Relaxed structures from a DFT study of the Σ19 (331)[1-10] symmetric tilt grain boundary in bcc Ta

They can include metastable forms and reference structures, such as a clean host or a free molecule. Learned potentials proposed many of the starting structures, and made any amorphous part.

One form of the boundary (Ta134), relaxed in r2SCAN:
134
Lattice="9.3474 0 0 -2.3369 10.1861 0 0 0 25.6488" pbc="T T T"
Ta 7.007 9.377 0.005
Ta 0.004 7.767 0.399
Ta 4.651 7.761 0.388
Ta 2.331 6.116 0.819
Ta 6.991 6.152 0.813
Ta -0.008 4.558 1.118
Ta 4.659 4.557 1.126
Ta 2.345 2.982 1.528
Ta 6.985 2.98 1.458
Ta 0.008 1.323 1.894
Ta 4.656 1.314 1.898
Ta 4.673 9.909 2.251
Ta -0.015 9.962 2.302
Ta 2.325 8.419 2.647
Ta 7 8.405 2.629
Ta 0.003 6.791 2.947
Ta 4.65 6.741 2.986
Ta 6.99 5.085 3.508
Ta -0.1 3.385 3.673
Ta 4.72 3.355 3.725
Ta 2.314 4.891 3.788
Ta 7.044 1.713 4.01
Ta 2.259 1.832 4.203
Ta -0.015 0.395 4.905
Ta 0.005 9.011 4.992
Ta 2.368 7.46 5.117
Ta 6.967 7.483 5.114
Ta 4.663 9.024 5.052
Ta 4.687 0.582 5.172
Ta 4.74 5.569 5.442
Ta -0.076 5.673 5.359
Ta 6.538 3.118 6.158
Ta 3.518 3.153 6.232
Ta 0.511 3.143 6.308
Ta 2.282 5.58 7.023
Ta 7.1 5.652 7.106
Ta 2.329 0.602 7.267
Ta 0.027 7.502 7.341
Ta 4.667 7.431 7.37
Ta 7.025 9.01 7.437
Ta 2.337 9.01 7.47
Ta 7.016 0.356 7.611
Ta 4.759 1.822 8.267
Ta -0.041 1.709 8.436
Ta 2.294 3.348 8.737
Ta 4.703 4.883 8.686
Ta 7.112 3.379 8.798
Ta 0.023 5.087 8.962
Ta 2.345 6.733 9.486
Ta 7.024 6.781 9.519
Ta 0.028 8.408 9.827
Ta 4.667 8.388 9.838
Ta 6.995 9.908 10.21
Ta 2.367 9.952 10.178
Ta 2.359 1.298 10.55
Ta 7 1.324 10.586
Ta 4.665 2.97 10.946
Ta 0.025 2.973 11
Ta 2.35 4.546 11.343
Ta 7.017 4.552 11.351
Ta 4.682 6.111 11.65
Ta 0.018 6.137 11.655
Ta 2.35 7.755 12.072
Ta 7.017 7.755 12.079
Ta 0.02 9.379 12.447
Ta 4.672 9.36 12.487
Ta 0.003 0.809 12.829
Ta 4.688 0.814 12.82
Ta 2.36 2.425 13.213
Ta 7.007 2.419 13.223
Ta 0.019 4.034 13.638
Ta 4.68 4.07 13.644
Ta 7.018 5.628 13.943
Ta 2.351 5.629 13.95
Ta 0.025 7.206 14.283
Ta 4.666 7.204 14.353
Ta 2.355 8.872 14.722
Ta 7.003 8.863 14.718
Ta 7.025 0.225 15.127
Ta 2.337 0.277 15.076
Ta 0.011 1.781 15.454
Ta 4.685 1.767 15.471
Ta 2.36 3.445 15.81
Ta 7.008 3.396 15.771
Ta 0.021 5.102 16.333
Ta 2.29 6.831 16.549
Ta 7.11 6.801 16.497
Ta 4.696 5.295 16.612
Ta -0.034 8.473 16.834
Ta 4.752 8.354 17.027
Ta 7.025 9.791 17.73
Ta 7.005 1.175 17.816
Ta 2.348 1.162 17.876
Ta 0.043 2.703 17.939
Ta 4.642 2.726 17.941
Ta 2.324 9.605 17.997
Ta 7.087 4.513 18.183
Ta 2.271 4.617 18.266
Ta 0.473 7.068 18.983
Ta 3.492 7.033 19.057
Ta 6.499 7.043 19.132
Ta 4.728 4.606 19.848
Ta -0.09 4.534 19.931
Ta 4.682 9.584 20.092
Ta 6.984 2.684 20.165
Ta 2.343 2.756 20.195
Ta -0.014 1.177 20.262
Ta 4.673 1.176 20.294
Ta -0.005 9.83 20.436
Ta 2.252 8.364 21.092
Ta 7.052 8.478 21.26
Ta 2.308 5.303 21.51
Ta -0.101 6.807 21.622
Ta 4.717 6.838 21.561
Ta 6.987 5.099 21.787
Ta -0.014 3.405 22.343
Ta 4.666 3.453 22.311
Ta 2.344 1.798 22.663
Ta 6.982 1.778 22.651
Ta 4.644 0.234 23.002
Ta 0.016 0.278 23.035
Ta 0.01 8.862 23.41
Ta 4.652 8.888 23.374
Ta 2.346 7.216 23.77
Ta 6.985 7.213 23.824
Ta -0.007 5.634 24.175
Ta 4.66 5.64 24.167
Ta 6.992 4.049 24.479
Ta 2.328 4.075 24.474
Ta -0.006 2.431 24.903
Ta 4.661 2.431 24.896
Ta 2.338 0.826 25.312
Ta 6.991 0.807 25.271
Ta 2.322 9.372 25.644

One form of the boundary (Ta134), relaxed in r2SCAN:
134
Lattice="9.3474 0 0 -2.3369 10.1861 0 0 0 25.6475" pbc="T T T"
Ta 0.018 5.629 0.329
Ta 4.679 5.634 0.319
Ta 7.024 4.069 0.586
Ta 2.35 4.041 0.668
Ta 4.689 2.434 1.044
Ta 0.003 2.413 1.063
Ta 7.019 0.808 1.423
Ta 2.346 0.818 1.47
Ta 2.339 9.368 1.813
Ta 7.027 9.372 1.796
Ta 0.008 7.757 2.208
Ta 4.685 7.757 2.186
Ta 7.025 6.142 2.58
Ta 2.347 6.108 2.666
Ta -0.004 4.547 2.929
Ta 4.695 4.552 2.922
Ta 2.33 2.978 3.338
Ta 7.03 2.973 3.254
Ta 0.02 1.302 3.711
Ta 4.664 1.325 3.692
Ta 4.666 9.911 4.052
Ta 0.022 9.95 4.101
Ta 2.332 8.396 4.449
Ta 7.035 8.403 4.428
Ta 0.003 6.736 4.781
Ta 4.685 6.784 4.753
Ta 7.03 5.095 5.293
Ta -0.055 3.354 5.532
Ta 4.779 3.38 5.478
Ta 2.363 4.877 5.605
Ta 6.968 1.71 5.826
Ta 2.415 1.824 6.01
Ta 4.679 0.36 6.666
Ta -0.003 9.012 6.8
Ta 4.685 9.01 6.839
Ta 2.334 7.43 6.907
Ta 7.031 7.503 6.922
Ta -0.015 0.602 7.002
Ta -0.061 5.583 7.245
Ta 4.765 5.65 7.165
Ta 7.497 3.139 7.959
Ta 1.163 3.155 8.041
Ta 4.179 3.12 8.113
Ta 2.4 5.567 8.83
Ta 6.933 5.671 8.911
Ta 2.348 0.587 9.085
Ta 0.029 7.461 9.148
Ta 4.63 7.477 9.165
Ta 2.325 9.023 9.219
Ta 7.013 9.009 9.277
Ta 6.995 0.39 9.376
Ta -0.084 1.826 10.068
Ta 4.71 1.717 10.257
Ta 2.379 3.349 10.548
Ta -0.026 4.892 10.483
Ta 6.91 3.388 10.597
Ta 4.653 5.083 10.774
Ta 2.315 6.736 11.287
Ta 7.013 6.793 11.325
Ta -0.013 8.426 11.608
Ta 4.666 8.395 11.656
Ta 2.35 9.91 12.014
Ta 6.984 9.962 11.975
Ta 2.326 1.309 12.372
Ta 7.011 1.325 12.381
Ta 0.004 2.974 12.74
Ta 4.653 2.984 12.819
Ta 2.332 4.552 13.143
Ta 6.992 4.557 13.152
Ta -0.014 6.117 13.41
Ta 4.661 6.145 13.491
Ta 2.321 7.752 13.868
Ta 7.007 7.773 13.886
Ta -0.008 9.378 14.247
Ta 4.665 9.368 14.294
Ta -0.016 0.814 14.619
Ta 4.672 0.818 14.637
Ta 2.326 2.429 15.01
Ta 7.003 2.429 15.032
Ta -0.015 4.044 15.404
Ta 4.664 4.078 15.49
Ta 2.316 5.634 15.746
Ta 7.014 5.639 15.753
Ta -0.02 7.214 16.078
Ta 4.68 7.208 16.162
Ta 2.347 8.861 16.516
Ta 6.99 8.884 16.534
Ta 6.988 0.236 16.925
Ta 2.345 0.275 16.876
Ta -0.024 1.783 17.252
Ta 4.679 1.79 17.273
Ta 2.326 3.402 17.576
Ta 7.007 3.45 17.605
Ta -0.02 5.091 18.117
Ta 2.232 6.807 18.301
Ta 4.647 5.31 18.428
Ta 7.066 6.833 18.356
Ta 0.043 8.476 18.65
Ta 4.596 8.362 18.834
Ta 2.331 9.826 19.49
Ta 7.014 1.174 19.624
Ta 2.325 1.176 19.662
Ta -0.02 2.683 19.745
Ta 4.677 2.756 19.731
Ta 7.026 9.584 19.826
Ta 2.246 4.537 19.988
Ta 7.071 4.603 20.069
Ta -0.487 7.047 20.783
Ta 5.847 7.031 20.865
Ta 2.832 7.066 20.937
Ta 0.078 4.515 21.735
Ta 4.611 4.619 21.654
Ta 4.663 9.6 21.909
Ta 4.686 1.163 22.043
Ta 2.38 2.709 21.989
Ta 6.982 2.725 21.972
Ta -0.002 1.177 22.101
Ta 0.015 9.797 22.2
Ta 7.094 8.36 22.892
Ta 2.301 8.469 23.081
Ta 7.036 5.294 23.307
Ta 0.101 6.798 23.421
Ta 4.632 6.837 23.372
Ta 2.357 5.103 23.598
Ta -0.002 3.393 24.149
Ta 4.696 3.45 24.111
Ta 7.024 1.76 24.431
Ta 2.344 1.791 24.48
Ta 0.026 0.224 24.799
Ta 4.661 0.276 24.838
Ta 0 8.861 25.205
Ta 4.685 8.877 25.196
Ta 2.358 7.202 25.643
Ta 7.007 7.212 25.564

One form of the boundary (Ta68), relaxed in r2SCAN:
68
Lattice="4.6737 0 0 -2.3369 10.1861 0 0 0 26.0076" pbc="T T T"
Ta 2.337 9.119 0.121
Ta 0 7.52 0.377
Ta 2.337 5.906 0.649
Ta 0 4.402 1.015
Ta 2.337 2.808 1.437
Ta 0 1.162 1.908
Ta 0 9.735 2.297
Ta 2.337 8.121 2.64
Ta 0 6.497 2.969
Ta 2.337 4.895 3.342
Ta 0 3.275 3.723
Ta 2.337 1.649 4.195
Ta 0 0.067 4.592
Ta 0 8.69 4.924
Ta 2.337 7.102 5.167
Ta 0 5.443 5.586
Ta 2.337 3.78 5.931
Ta 0 2.268 6.354
Ta 2.337 0.567 7.03
Ta 2.337 9.089 7.34
Ta 0 7.487 7.504
Ta 2.337 5.82 7.557
Ta 0 4.658 8.625
Ta 2.337 3.138 8.712
Ta 0 1.433 8.764
Ta 2.337 7.215 9.702
Ta 0 8.908 9.792
Ta 2.337 9.989 10.738
Ta 2.337 1.508 10.826
Ta 0 3.128 11.062
Ta 2.337 4.693 11.241
Ta 0 6.337 11.549
Ta 2.337 7.872 12.298
Ta 0 9.575 12.694
Ta 0 1.067 13.125
Ta 2.337 2.666 13.38
Ta 0 4.28 13.653
Ta 2.337 5.784 14.018
Ta 0 7.378 14.441
Ta 2.337 9.024 14.912
Ta 2.337 0.451 15.301
Ta 0 2.065 15.643
Ta 2.337 3.689 15.973
Ta 0 5.291 16.346
Ta 2.337 6.911 16.727
Ta 0 8.538 17.199
Ta 2.337 10.119 17.596
Ta 2.337 1.496 17.927
Ta 0 3.084 18.171
Ta 2.337 4.744 18.589
Ta 0 6.406 18.935
Ta 2.337 7.918 19.358
Ta 0 9.619 20.033
Ta 0 1.097 20.344
Ta 2.337 2.699 20.508
Ta 0 4.366 20.561
Ta 2.337 5.528 21.629
Ta 0 7.048 21.716
Ta 2.337 8.754 21.768
Ta 0 2.971 22.705
Ta 2.337 1.279 22.796
Ta 0 0.197 23.742
Ta 0 8.678 23.83
Ta 2.337 7.058 24.065
Ta 0 5.493 24.245
Ta 2.337 3.849 24.553
Ta 0 2.314 25.302
Ta 2.337 0.611 25.698

One form of the boundary (Ta70), relaxed in r2SCAN:
70
Lattice="4.6737 0 0 -2.3369 10.1861 0 0 0 26.8273" pbc="T T T"
Ta -1.168 6.242 0.232
Ta 1.168 4.618 0.684
Ta 3.505 2.97 1.017
Ta 1.168 1.455 1.416
Ta 1.168 9.949 1.888
Ta -1.168 8.279 2.322
Ta 1.168 6.614 2.617
Ta 3.505 4.975 2.733
Ta 1.168 3.75 3.663
Ta 1.168 0.529 3.842
Ta 3.505 2.179 3.759
Ta 1.168 8.59 4.4
Ta -1.168 6.546 4.759
Ta -1.168 9.116 5.892
Ta 3.505 0.721 5.992
Ta 1.168 2.318 6.118
Ta 3.505 3.935 6.193
Ta 1.168 5.583 6.487
Ta -1.168 7.025 7.442
Ta 1.168 8.78 7.754
Ta 1.168 0.306 8.236
Ta 3.505 1.904 8.452
Ta 1.168 3.513 8.667
Ta 3.505 4.988 9.104
Ta 1.168 6.61 9.494
Ta -1.168 8.252 10.003
Ta 1.168 9.885 10.368
Ta 1.168 1.343 10.728
Ta 3.505 2.927 11.044
Ta 1.168 4.52 11.41
Ta -1.168 6.11 11.801
Ta 1.168 7.724 12.203
Ta -1.168 9.363 12.635
Ta 3.505 0.794 13.015
Ta 1.168 2.384 13.343
Ta 3.505 3.944 13.646
Ta 1.168 5.568 14.098
Ta -1.168 7.216 14.431
Ta 1.168 8.731 14.83
Ta 1.168 0.237 15.302
Ta 3.505 1.907 15.736
Ta 1.168 3.572 16.031
Ta -1.168 5.212 16.147
Ta 1.168 6.436 17.077
Ta -1.168 8.007 17.173
Ta 1.168 9.657 17.256
Ta 1.168 1.596 17.813
Ta 3.505 3.64 18.172
Ta 3.505 1.07 19.306
Ta -1.168 9.465 19.405
Ta 1.168 7.868 19.532
Ta -1.168 6.251 19.606
Ta 1.168 4.603 19.901
Ta 3.505 3.161 20.856
Ta 1.168 1.406 21.168
Ta 1.168 9.88 21.649
Ta -1.168 8.282 21.866
Ta 1.168 6.673 22.08
Ta -1.168 5.198 22.518
Ta 1.168 3.576 22.908
Ta 3.505 1.934 23.417
Ta 1.168 0.301 23.781
Ta 1.168 8.843 24.142
Ta -1.168 7.259 24.458
Ta 1.168 5.666 24.823
Ta 3.505 4.077 25.214
Ta 1.168 2.462 25.617
Ta 3.505 0.823 26.048
Ta -1.168 9.392 26.428
Ta 1.168 7.803 26.757

One form of the boundary (Ta66), relaxed in r2SCAN:
66
Lattice="4.6737 0 0 -2.3369 10.1861 0 0 0 25.2508" pbc="T T T"
Ta 2.337 5.463 0.42
Ta 0 3.854 0.81
Ta 2.337 2.189 1.156
Ta 0 0.565 1.489
Ta 0 9.136 1.89
Ta 2.337 7.513 2.333
Ta 0 5.952 2.739
Ta 2.337 4.397 3.084
Ta 0 2.809 3.323
Ta 2.337 1.133 3.742
Ta 2.337 9.642 4.066
Ta 0 8.134 4.507
Ta 2.337 6.442 5.186
Ta 0 4.782 5.483
Ta 0 1.495 5.703
Ta 2.337 3.167 5.671
Ta 2.337 0.355 6.793
Ta 0 7.305 6.924
Ta 2.337 9.014 6.853
Ta 0 2.919 7.839
Ta 2.337 4.632 7.933
Ta 0 5.694 8.912
Ta 2.337 7.394 8.978
Ta 0 9.014 9.216
Ta 0 0.406 9.377
Ta 2.337 2.052 9.675
Ta 0 3.573 10.446
Ta 2.337 5.276 10.85
Ta 0 6.984 11.277
Ta 2.337 8.586 11.528
Ta 2.337 0.011 11.782
Ta 0 1.506 12.184
Ta 2.337 3.098 12.604
Ta 0 4.723 13.045
Ta 2.337 6.332 13.435
Ta 0 7.997 13.781
Ta 2.337 9.621 14.114
Ta 2.337 1.05 14.516
Ta 0 2.673 14.959
Ta 2.337 4.234 15.365
Ta 0 5.789 15.709
Ta 2.337 7.377 15.948
Ta 0 9.054 16.368
Ta 0 0.544 16.691
Ta 2.337 2.053 17.133
Ta 0 3.745 17.812
Ta 2.337 5.404 18.109
Ta 0 7.019 18.297
Ta 2.337 8.691 18.328
Ta 0 9.831 19.418
Ta 0 1.172 19.478
Ta 2.337 2.881 19.55
Ta 2.337 7.267 20.465
Ta 0 5.554 20.558
Ta 2.337 4.493 21.537
Ta 0 2.792 21.603
Ta 2.337 1.172 21.841
Ta 2.337 9.78 22.003
Ta 0 8.134 22.301
Ta 2.337 6.614 23.071
Ta 0 4.91 23.475
Ta 2.337 3.203 23.902
Ta 0 1.6 24.153
Ta 0 10.175 24.407
Ta 2.337 8.68 24.809
Ta 0 7.088 25.23

One form of the boundary (Ta66), relaxed in r2SCAN:
66
Lattice="4.6737 0 0 -2.3369 10.1861 0 0 0 25.2507" pbc="T T T"
Ta 0 5.277 0.264
Ta 2.337 3.573 0.668
Ta 0 2.052 1.438
Ta 2.337 0.406 1.736
Ta 2.337 9.014 1.898
Ta 0 7.394 2.136
Ta 2.337 5.694 2.202
Ta 0 4.633 3.182
Ta 2.337 2.919 3.274
Ta 2.337 7.305 4.189
Ta 0 0.355 4.32
Ta 0 9.014 4.26
Ta 2.337 1.495 5.41
Ta 0 3.167 5.442
Ta 2.337 4.782 5.63
Ta 0 6.441 5.927
Ta 2.337 8.133 6.606
Ta 0 9.642 7.047
Ta 0 1.132 7.371
Ta 2.337 2.809 7.791
Ta 0 4.397 8.029
Ta 2.337 5.951 8.374
Ta 0 7.513 8.78
Ta 2.337 9.136 9.223
Ta 2.337 0.565 9.625
Ta 0 2.188 9.957
Ta 2.337 3.854 10.304
Ta 0 5.463 10.693
Ta 2.337 7.088 11.134
Ta 0 8.68 11.555
Ta 2.337 10.175 11.957
Ta 2.337 1.6 12.211
Ta 0 3.202 12.462
Ta 2.337 4.909 12.889
Ta 0 6.613 13.293
Ta 2.337 8.134 14.064
Ta 0 9.78 14.361
Ta 0 1.172 14.523
Ta 2.337 2.792 14.761
Ta 0 4.493 14.827
Ta 2.337 5.553 15.807
Ta 0 7.267 15.899
Ta 0 2.881 16.814
Ta 2.337 1.172 16.886
Ta 2.337 9.831 16.945
Ta 0 8.691 18.036
Ta 2.337 7.019 18.067
Ta 0 5.404 18.256
Ta 2.337 3.745 18.552
Ta 0 2.053 19.231
Ta 2.337 0.544 19.673
Ta 2.337 9.054 19.996
Ta 0 7.377 20.416
Ta 2.337 5.789 20.655
Ta 0 4.235 21
Ta 2.337 2.674 21.405
Ta 0 1.051 21.848
Ta 0 9.621 22.25
Ta 2.337 7.998 22.583
Ta 0 6.332 22.929
Ta 2.337 4.723 23.319
Ta 0 3.099 23.76
Ta 2.337 1.506 24.18
Ta 0 0.011 24.582
Ta 0 8.587 24.836
Ta 2.337 6.984 25.087

One form of the boundary (Ta66), relaxed in r2SCAN:
66
Lattice="4.6737 0 0 -2.3369 10.1861 0 0 0 25.2507" pbc="T T T"
Ta 1.168 4.043 0.31
Ta 3.505 2.42 0.753
Ta 1.168 0.858 1.159
Ta 1.168 9.49 1.504
Ta -1.168 7.902 1.742
Ta 1.168 6.226 2.162
Ta 3.505 4.549 2.486
Ta 1.168 3.04 2.927
Ta 3.505 1.348 3.606
Ta -1.168 9.875 3.903
Ta -1.168 6.588 4.123
Ta 1.168 8.26 4.091
Ta 1.168 5.448 5.213
Ta 1.168 2.212 5.344
Ta 3.505 3.921 5.273
Ta -1.168 8.012 6.259
Ta 1.168 9.726 6.351
Ta 1.168 0.6 7.332
Ta 3.505 2.301 7.397
Ta 1.168 3.921 7.635
Ta -1.168 5.499 7.797
Ta 1.168 7.145 8.095
Ta -1.168 8.666 8.865
Ta 3.505 0.183 9.27
Ta 1.168 1.891 9.697
Ta 3.505 3.493 9.948
Ta 1.168 5.104 10.201
Ta -1.168 6.599 10.604
Ta 1.168 8.191 11.024
Ta -1.168 9.816 11.465
Ta 3.505 1.239 11.855
Ta 1.168 2.904 12.201
Ta 3.505 4.528 12.534
Ta 1.168 6.143 12.936
Ta -1.168 7.767 13.378
Ta 1.168 9.328 13.784
Ta 1.168 0.696 14.129
Ta 3.505 2.284 14.368
Ta 1.168 3.961 14.788
Ta -1.168 5.637 15.111
Ta 1.168 7.146 15.552
Ta -1.168 8.838 16.232
Ta 3.505 0.311 16.528
Ta 1.168 1.926 16.716
Ta 3.505 3.598 16.748
Ta 1.168 4.738 17.838
Ta -1.168 6.265 17.898
Ta 1.168 7.974 17.969
Ta 3.505 2.174 18.884
Ta 1.168 0.46 18.977
Ta -1.168 7.885 20.023
Ta 1.168 9.586 19.957
Ta 1.168 6.265 20.261
Ta 3.505 4.687 20.422
Ta 1.168 3.041 20.72
Ta 3.505 1.52 21.491
Ta -1.168 10.003 21.895
Ta 1.168 8.295 22.322
Ta -1.168 6.693 22.573
Ta 1.168 5.082 22.827
Ta 3.505 3.587 23.229
Ta 1.168 1.995 23.649
Ta 3.505 0.37 24.09
Ta -1.168 8.947 24.48
Ta 1.168 7.282 24.827
Ta -1.168 5.658 25.159

The cleaved cell (Ta134), relaxed in r2SCAN:
134
Lattice="9.3474 0 0 -2.3369 10.1861 0 0 0 38.6475" pbc="T T F"
Ta 7.031 2.557 6.956
Ta 0.045 4.086 7.3
Ta 4.637 4.052 7.304
Ta 7.009 5.531 7.53
Ta 2.361 5.82 7.564
Ta -0.038 7.215 7.923
Ta 4.729 7.216 7.927
Ta 2.333 8.816 8.265
Ta 7.036 8.835 8.267
Ta 2.342 0.239 8.544
Ta 7.03 0.217 8.615
Ta -0.047 1.817 8.9
Ta 4.751 1.811 8.916
Ta 2.353 3.438 9.168
Ta 7.018 3.492 9.398
Ta 0.013 5.089 9.751
Ta 4.677 5.083 9.755
Ta 2.347 6.711 10.122
Ta 7.019 6.706 10.086
Ta 0.006 8.344 10.447
Ta 4.686 8.332 10.48
Ta 2.333 9.931 10.835
Ta 7.032 9.93 10.84
Ta 2.348 1.351 11.141
Ta 7.014 1.347 11.257
Ta 0.028 2.943 11.592
Ta 4.66 2.946 11.605
Ta 2.351 4.546 11.964
Ta 7.012 4.539 11.995
Ta 0.001 6.16 12.319
Ta 4.679 6.15 12.358
Ta 2.342 7.767 12.716
Ta 7.01 7.773 12.737
Ta 0.002 9.393 13.075
Ta 4.671 9.373 13.129
Ta -0.011 0.802 13.483
Ta 4.681 0.815 13.473
Ta 2.335 2.418 13.846
Ta 7.004 2.413 13.904
Ta -0.008 4.035 14.257
Ta 4.665 4.06 14.305
Ta 2.33 5.631 14.599
Ta 7.012 5.646 14.616
Ta -0.015 7.225 14.946
Ta 4.681 7.228 15.018
Ta 2.343 8.868 15.376
Ta 6.994 8.882 15.389
Ta 2.349 0.284 15.723
Ta 6.989 0.244 15.782
Ta -0.017 1.791 16.113
Ta 4.677 1.803 16.118
Ta 2.332 3.411 16.434
Ta 7.007 3.451 16.465
Ta -0.02 5.088 16.959
Ta 2.233 6.805 17.154
Ta 7.062 6.84 17.212
Ta 4.648 5.315 17.277
Ta 0.043 8.49 17.502
Ta 4.589 8.368 17.692
Ta 2.33 9.829 18.361
Ta 2.329 1.19 18.51
Ta 7.012 1.183 18.482
Ta -0.02 2.695 18.605
Ta 4.685 2.765 18.585
Ta 7.021 9.603 18.671
Ta 2.252 4.542 18.85
Ta 7.076 4.614 18.921
Ta -0.478 7.059 19.637
Ta 5.852 7.042 19.718
Ta 2.84 7.077 19.783
Ta 4.616 4.628 20.51
Ta 0.079 4.528 20.589
Ta 2.381 2.722 20.847
Ta 6.984 2.735 20.827
Ta 4.666 9.613 20.78
Ta 4.686 1.175 20.9
Ta -0.002 1.185 20.955
Ta 0.012 9.808 21.055
Ta 7.096 8.369 21.746
Ta 2.302 8.484 21.928
Ta 7.034 5.302 22.172
Ta 4.632 6.847 22.221
Ta 0.097 6.814 22.275
Ta 2.357 5.117 22.458
Ta -0.003 3.412 23.002
Ta 4.703 3.466 22.965
Ta 2.348 1.808 23.332
Ta 7.025 1.78 23.298
Ta 0.021 0.237 23.649
Ta 4.668 0.288 23.69
Ta 4.685 8.883 24.039
Ta -0.001 8.872 24.051
Ta 7.006 7.229 24.417
Ta 2.361 7.222 24.488
Ta 0.015 5.633 24.838
Ta 4.684 5.637 24.832
Ta 7.025 4.06 25.107
Ta 2.356 4.038 25.156
Ta 0.005 2.43 25.564
Ta 4.696 2.441 25.56
Ta 7.025 0.818 25.933
Ta 2.348 0.823 25.952
Ta 2.355 9.382 26.337
Ta 7.025 9.374 26.309
Ta 0.016 7.759 26.704
Ta 4.698 7.757 26.698
Ta 2.359 6.125 27.12
Ta 7.032 6.121 27.079
Ta 0.013 4.549 27.477
Ta 4.7 4.549 27.477
Ta 2.358 2.975 27.843
Ta 7.029 2.974 27.824
Ta 0.02 1.358 28.191
Ta 4.697 1.359 28.202
Ta 0.021 9.93 28.582
Ta 4.698 9.934 28.571
Ta 2.361 8.317 28.936
Ta 7.034 8.316 28.921
Ta 0.023 6.706 29.281
Ta 4.699 6.707 29.28
Ta 2.36 5.06 29.885
Ta 7.036 5.059 29.864
Ta 0.016 3.393 30.083
Ta 4.7 3.395 30.085
Ta 2.355 1.865 30.414
Ta 7.031 1.859 30.411
Ta 0.024 0.276 30.746
Ta 4.698 0.263 30.747
Ta 0.02 8.802 31.142
Ta 4.705 8.805 31.135
Ta 7.041 7.342 31.474
Ta 2.364 7.357 31.487
Ta 0.032 5.717 31.692
Ta 4.699 5.718 31.688

The cleaved cell (Ta134), relaxed in r2SCAN:
134
Lattice="9.3474 0 0 -2.3369 10.1861 0 0 0 38.6475" pbc="T T F"
Ta 0.014 4.149 6.82
Ta 2.396 5.688 7.162
Ta 6.966 5.68 7.157
Ta -0.003 7.143 7.386
Ta 4.691 7.441 7.426
Ta 2.288 8.824 7.786
Ta 7.059 8.828 7.783
Ta 6.99 0.247 8.133
Ta 2.352 0.261 8.121
Ta 4.672 1.856 8.416
Ta 0.007 1.832 8.482
Ta 2.279 3.423 8.749
Ta 7.076 3.421 8.761
Ta 4.682 5.051 9.007
Ta -0.001 5.104 9.243
Ta 2.346 6.705 9.617
Ta 7.005 6.701 9.613
Ta 0 8.326 9.938
Ta 4.675 8.327 9.989
Ta 2.335 9.948 10.317
Ta 7.01 9.944 10.341
Ta 2.356 1.355 10.703
Ta 6.984 1.359 10.705
Ta 4.672 2.977 11.007
Ta -0.003 2.97 11.108
Ta 6.982 4.55 11.446
Ta 2.361 4.552 11.45
Ta -0.007 6.147 11.819
Ta 4.676 6.14 11.821
Ta 2.336 7.764 12.203
Ta 7.001 7.773 12.216
Ta -0.004 9.388 12.579
Ta 4.665 9.381 12.599
Ta 4.67 0.833 12.935
Ta -0.014 0.815 12.973
Ta 2.327 2.435 13.342
Ta 7.001 2.431 13.354
Ta -0.016 4.041 13.764
Ta 4.664 4.066 13.762
Ta 2.331 5.638 14.077
Ta 6.999 5.647 14.082
Ta -0.023 7.236 14.435
Ta 4.679 7.236 14.491
Ta 2.346 8.872 14.852
Ta 6.982 8.898 14.884
Ta 2.351 0.288 15.21
Ta 6.976 0.253 15.253
Ta -0.025 1.803 15.595
Ta 4.678 1.812 15.585
Ta 2.336 3.422 15.91
Ta 6.994 3.47 15.935
Ta -0.024 5.104 16.452
Ta 2.232 6.816 16.633
Ta 4.644 5.316 16.737
Ta 7.054 6.845 16.693
Ta 0.039 8.489 16.991
Ta 4.587 8.375 17.163
Ta 2.331 9.838 17.819
Ta 2.325 1.189 17.991
Ta 7.013 1.185 17.957
Ta -0.024 2.699 18.083
Ta 4.686 2.765 18.058
Ta 7.016 9.598 18.154
Ta 2.255 4.54 18.324
Ta 7.066 4.615 18.4
Ta -0.519 7.055 19.121
Ta 5.824 7.042 19.195
Ta 2.801 7.077 19.266
Ta 4.607 4.624 19.989
Ta 0.08 4.524 20.06
Ta 2.381 2.714 20.327
Ta 6.983 2.736 20.304
Ta 4.666 9.621 20.262
Ta -0.001 1.185 20.437
Ta 4.686 1.174 20.371
Ta 0.018 9.798 20.524
Ta 7.095 8.364 21.22
Ta 2.307 8.48 21.415
Ta 7.035 5.312 21.619
Ta 0.106 6.8 21.747
Ta 4.626 6.836 21.699
Ta 2.356 5.095 21.952
Ta 4.695 3.447 22.442
Ta 0.004 3.401 22.479
Ta 2.345 1.796 22.82
Ta 7.036 1.769 22.764
Ta 0.028 0.23 23.142
Ta 4.675 0.286 23.163
Ta 0.003 8.868 23.523
Ta 4.693 8.87 23.524
Ta 7.016 7.224 23.891
Ta 2.363 7.216 23.97
Ta 0.027 5.63 24.304
Ta 4.683 5.642 24.291
Ta 7.027 4.057 24.563
Ta 2.358 4.027 24.663
Ta 4.699 2.414 25.022
Ta 0.006 2.413 25.06
Ta 2.352 0.809 25.447
Ta 7.03 0.797 25.407
Ta 2.359 9.372 25.819
Ta 7.033 9.376 25.796
Ta 0.018 7.762 26.186
Ta 4.71 7.756 26.181
Ta 7.044 6.128 26.538
Ta 2.361 6.139 26.611
Ta 4.694 4.548 26.91
Ta 0.038 4.558 26.935
Ta 7.057 2.959 27.253
Ta 2.335 2.95 27.37
Ta 4.69 1.332 27.637
Ta 0.032 1.345 27.745
Ta 0.008 9.942 28.094
Ta 4.721 9.923 28.056
Ta 2.363 8.317 28.416
Ta 7.033 8.314 28.451
Ta 0.023 6.711 28.768
Ta 4.69 6.699 28.817
Ta 7.046 5.097 29.152
Ta 2.315 5.075 29.373
Ta 4.737 3.47 29.463
Ta -0.022 3.429 29.657
Ta 7.024 1.822 29.982
Ta 2.409 1.886 30.003
Ta 0.056 0.249 30.329
Ta 4.692 0.211 30.273
Ta -0.054 8.792 30.648
Ta 4.779 8.827 30.643
Ta 7.007 7.139 31.002
Ta 2.382 7.451 30.993
Ta 0.129 5.719 31.239
Ta 4.639 5.543 31.255
Ta 7.053 4.139 31.647
Ta 4.938 2.444 31.828
